Relaxed surfaces of TiW5N24Si12Na (Pm)

Miller indices refer to the conventional cell with roughly a = 8.7 Å, b = 11.0 Å, c = 5.0 Å, beta = 90.0°. A slab's termination, or an adsorbate's site, needn't be the most stable one. Unless it was free, the lattice is the bulk crystal's, which may come from another functional.

A (010) slab (48 N, 2 Na, 24 Si, 2 Ti and 10 W atoms), relaxed in r2SCAN+rVV10:
86
Lattice="8.6878 0 0 -0.0005 10.0336 0 0 0 25.8627" pbc="T T F"
Na 1.404 7.515 7.538
N 0 1.665 9.443
N 2.896 1.669 9.437
N 5.795 1.671 9.444
N 1.448 4.186 9.448
N 4.343 4.186 9.434
N 7.242 4.184 9.441
N 0.017 6.698 9.43
N 2.877 6.7 9.422
N 5.793 6.694 9.438
N 1.447 9.173 9.431
N 4.34 9.195 9.456
N 7.245 9.192 9.462
Si 2.897 3.343 9.947
Si 5.796 3.346 9.946
Si 4.348 5.854 9.948
Si 1.444 0.84 9.976
Si 4.347 0.844 9.957
Si 7.244 0.838 9.988
Si 8.685 3.339 9.977
Si 1.442 5.833 10.029
Si 7.239 5.847 9.98
Si 2.907 8.369 10.006
Si 5.795 8.361 9.97
Si 8.674 8.368 10.039
N 1.463 0.821 11.685
N 4.347 0.839 11.684
N 7.226 0.832 11.701
N 8.687 3.326 11.684
N 2.902 3.352 11.671
N 5.79 3.351 11.673
N 1.46 5.862 11.717
N 4.337 5.87 11.673
N 7.234 5.864 11.69
N 0.007 8.338 11.723
N 2.894 8.361 11.706
N 5.79 8.369 11.694
W 2.901 0.008 12.934
W 5.792 0.011 12.942
W 1.455 2.496 12.904
W 4.347 2.516 12.921
W 7.232 2.497 12.92
Ti 0 4.995 12.927
W 2.9 5.025 12.929
W 5.791 5.028 12.921
W 4.347 7.533 12.941
W 7.232 7.514 12.942
Ti -0.001 10.012 12.935
W 1.454 7.513 12.958
N 1.46 0.845 14.146
N 0.007 3.321 14.139
N 7.234 0.847 14.173
N 4.337 0.853 14.19
N 2.894 3.344 14.156
N 5.791 3.352 14.169
N 1.463 5.837 14.178
N 7.226 5.849 14.161
N 4.346 5.856 14.179
N 8.686 8.343 14.178
N 2.902 8.368 14.192
N 5.79 8.368 14.189
Si 1.442 0.816 15.834
Si 8.674 3.351 15.823
Si 4.349 0.837 15.915
Si 7.239 0.831 15.883
Si 5.796 3.344 15.893
Si 2.907 3.352 15.857
Si 1.444 5.857 15.887
Si 4.347 5.861 15.906
Si 7.243 5.855 15.875
Si 2.897 8.36 15.916
Si 5.795 8.363 15.917
Si 8.685 8.356 15.886
N 0.017 1.682 16.432
N 2.877 1.683 16.44
N 5.793 1.678 16.424
N 1.448 4.156 16.432
N 4.341 4.178 16.407
N 7.246 4.176 16.4
N 0 6.682 16.42
N 2.896 6.686 16.426
N 5.794 6.688 16.418
N 1.447 9.203 16.414
N 4.343 9.203 16.428
N 7.242 9.201 16.422
Na 1.404 2.498 18.325

A (010) slab (24 N, 1 Na, 12 Si, 1 Ti and 5 W atoms), relaxed in r2SCAN+rVV10 with the first 16 atoms held:
43
Lattice="5.0168 0 0 0.0004 8.6878 0 0 0 23.8463" pbc="T T F"
Ti 0.025 0 10.915
W 2.523 1.456 10.915
W 5.009 2.903 10.915
W 2.502 4.35 10.915
W 5.005 5.792 10.915
W 2.522 7.231 10.915
N 1.694 0.004 12.138
N 4.187 1.462 12.143
N 1.67 2.898 12.154
N 4.169 4.341 12.172
N 1.665 5.792 12.163
N 4.176 7.232 12.153
Si 4.194 1.444 13.838
Si 1.67 8.675 13.828
Si 1.669 2.907 13.862
Si 4.182 7.241 13.87
N 3.346 2.896 7.449
N 0.837 4.346 7.449
N 3.346 5.796 7.449
N 3.349 0.002 7.458
N 0.839 1.448 7.459
N 0.838 7.244 7.459
Si 1.674 2.895 7.933
Si 4.179 4.346 7.929
Si 1.673 5.797 7.933
Si 1.678 0.002 7.966
Si 4.185 1.446 7.962
Si 4.184 7.246 7.961
N 1.698 0.001 9.692
N 4.181 1.466 9.693
N 1.669 2.901 9.675
N 4.174 4.347 9.672
N 1.666 5.792 9.674
N 4.179 7.225 9.692
Si 4.178 4.354 13.886
Si 1.672 5.796 13.878
N 3.339 0.019 14.445
N 0.853 1.448 14.441
N 3.34 2.88 14.448
N 0.835 4.34 14.415
N 3.341 5.795 14.421
N 0.839 7.248 14.412
Na 2.516 1.417 16.327

A (100) slab (48 N, 2 Na, 24 Si, 2 Ti and 10 W atoms), relaxed in r2SCAN+rVV10 with the first 43 atoms held:
86
Lattice="5.0168 0 0 0 11.0427 0 0 0 30.7671" pbc="T T F"
W 2.502 0 11.772
N 4.17 1.257 11.764
Si 4.176 2.987 11.772
N 0.835 3.482 11.763
N 0.835 7.561 11.763
Si 4.176 8.056 11.772
N 4.17 9.786 11.764
W 5.005 0 13.214
N 1.666 1.248 13.214
Si 1.672 2.979 13.219
N 3.342 3.489 13.217
N 3.342 7.554 13.217
Si 1.672 8.064 13.219
N 1.666 9.794 13.214
W 2.522 0 14.653
N 4.177 1.238 14.654
Si 4.182 2.955 14.663
N 0.838 3.475 14.669
N 0.838 7.568 14.669
Si 4.182 8.088 14.663
N 4.177 9.804 14.654
Ti 0.025 0 16.11
N 1.695 1.223 16.115
Si 1.671 2.913 16.098
N 3.341 3.497 16.126
N 3.341 7.545 16.126
Si 1.671 8.13 16.098
N 1.695 9.82 16.115
Na 2.513 5.521 17.494
W 2.524 0 17.566
N 4.188 1.228 17.572
Si 4.194 2.923 17.554
N 0.853 3.491 17.558
N 0.853 7.552 17.558
Si 4.194 8.12 17.554
N 4.188 9.814 17.572
W 5.01 0 19.013
N 1.671 1.239 19.009
Si 1.669 2.947 19.018
N 3.339 3.505 18.99
N 3.339 7.538 18.99
Si 1.669 8.096 19.018
N 1.671 9.804 19.009
N 1.551 1.26 7.268
N 1.551 9.783 7.268
Ti 0.088 0 7.448
N 3.298 3.608 7.547
N 3.298 7.435 7.547
Si 1.872 2.816 7.667
Si 1.872 8.227 7.667
W 2.453 0 8.799
N 4.125 1.23 8.808
Si 4.177 2.973 8.824
Na 2.54 5.521 8.814
Si 4.177 8.07 8.824
N 4.125 9.813 8.808
N 0.837 3.49 8.908
N 0.837 7.553 8.908
W 4.985 0 10.287
N 1.653 1.233 10.295
N 3.344 3.482 10.334
N 3.344 7.561 10.334
N 1.653 9.809 10.295
Si 1.676 2.959 10.357
Si 1.676 8.083 10.357
Si 4.184 2.994 20.436
N 0.837 3.472 20.425
N 0.837 7.571 20.425
Si 4.184 8.049 20.436
W 2.483 0 20.467
N 4.173 1.243 20.494
N 4.173 9.8 20.494
N 1.628 1.248 21.905
N 3.32 3.488 21.863
N 3.32 7.555 21.863
N 1.628 9.795 21.905
W 5.011 0 22.008
Si 1.642 3.035 21.951
Si 1.642 8.008 21.951
Si 4.337 2.878 23.122
Si 4.337 8.165 23.122
W 2.549 0 23.274
N 0.8 3.511 23.298
N 0.8 7.532 23.298
N 3.94 1.305 23.523
N 3.94 9.738 23.523

A (110) slab (48 N, 2 Na, 24 Si, 2 Ti and 10 W atoms), relaxed in r2SCAN+rVV10 with the first 52 atoms held:
86
Lattice="5.0168 0 0 0.0004 14.0506 0 0 0 31.6712" pbc="T T F"
W 2.502 8.061 11.849
N 0.838 12.584 11.977
N 1.666 9.934 12.21
Si 4.182 12.171 12.294
Si 1.669 4.854 12.537
N 4.17 7.068 12.619
Na 2.512 1.888 12.932
N 3.339 4.398 12.861
W 5.005 8.953 12.983
N 3.341 13.502 13.108
N 4.177 10.817 13.349
Si 1.671 13.025 13.448
Si 4.176 5.714 13.696
N 1.666 7.972 13.754
N 0.835 5.319 13.995
W 2.522 9.843 14.113
N 0.852 0.332 14.238
N 1.695 11.707 14.506
Si 4.194 13.933 14.586
Si 1.672 6.615 14.828
N 4.177 8.87 14.88
N 3.342 6.213 15.142
Ti 0.025 10.744 15.258
N 3.339 1.228 15.355
N 4.188 12.613 15.648
Si 1.669 0.807 15.721
Si 4.182 7.527 15.948
N 1.695 9.785 16.018
N 0.838 7.122 16.275
W 2.524 11.644 16.403
N 0.835 2.114 16.517
Si 4.176 1.73 16.83
N 1.671 13.509 16.77
Si 1.671 8.447 17.05
N 4.188 10.682 17.167
N 3.341 8.005 17.433
W 5.01 12.539 17.54
N 3.342 3.018 17.655
N 4.17 0.365 17.893
Si 1.672 2.618 17.972
Si 4.194 9.339 18.2
N 1.671 11.562 18.302
N 0.853 8.895 18.555
W 2.503 13.433 18.677
N 0.838 3.905 18.805
N 1.666 1.255 19.038
Si 4.182 3.492 19.122
Si 1.669 10.226 19.365
N 4.17 12.44 19.447
N 3.339 9.77 19.689
W 5.005 0.274 19.811
Na 2.513 7.26 19.76
N 0.817 9.082 7.44
Si 4.351 8.701 7.967
N 3.961 7.213 8.626
N 3.331 9.944 8.586
Si 1.652 9.54 8.799
W 2.561 6.346 9.604
N 0.839 10.812 9.723
N 1.648 8.158 9.936
Si 4.188 10.437 10.023
N 3.977 5.154 10.199
W 0.006 7.118 10.627
N 3.341 11.706 10.847
N 4.183 9.013 11.05
Si 1.673 11.301 11.146
Si 4.399 4.198 11.484
N 1.652 6.201 11.455
N 0.853 3.554 11.813
N 3.326 4.801 19.841
N 4.128 2.145 20.237
Si 1.888 4.081 20.171
Si 4.177 11.082 20.515
N 1.655 13.335 20.586
N 0.83 10.663 20.808
W 2.459 1.169 20.994
N 1.564 3.091 21.439
Si 1.679 11.934 21.644
N 4.127 0.199 21.739
N 3.347 11.558 21.932
Ti 0.105 1.984 22.083
Si 4.168 12.863 22.852
N 1.562 1.083 22.95
N 0.826 12.424 23.069
Si 1.874 13.671 23.666
N 3.331 13.241 24.237
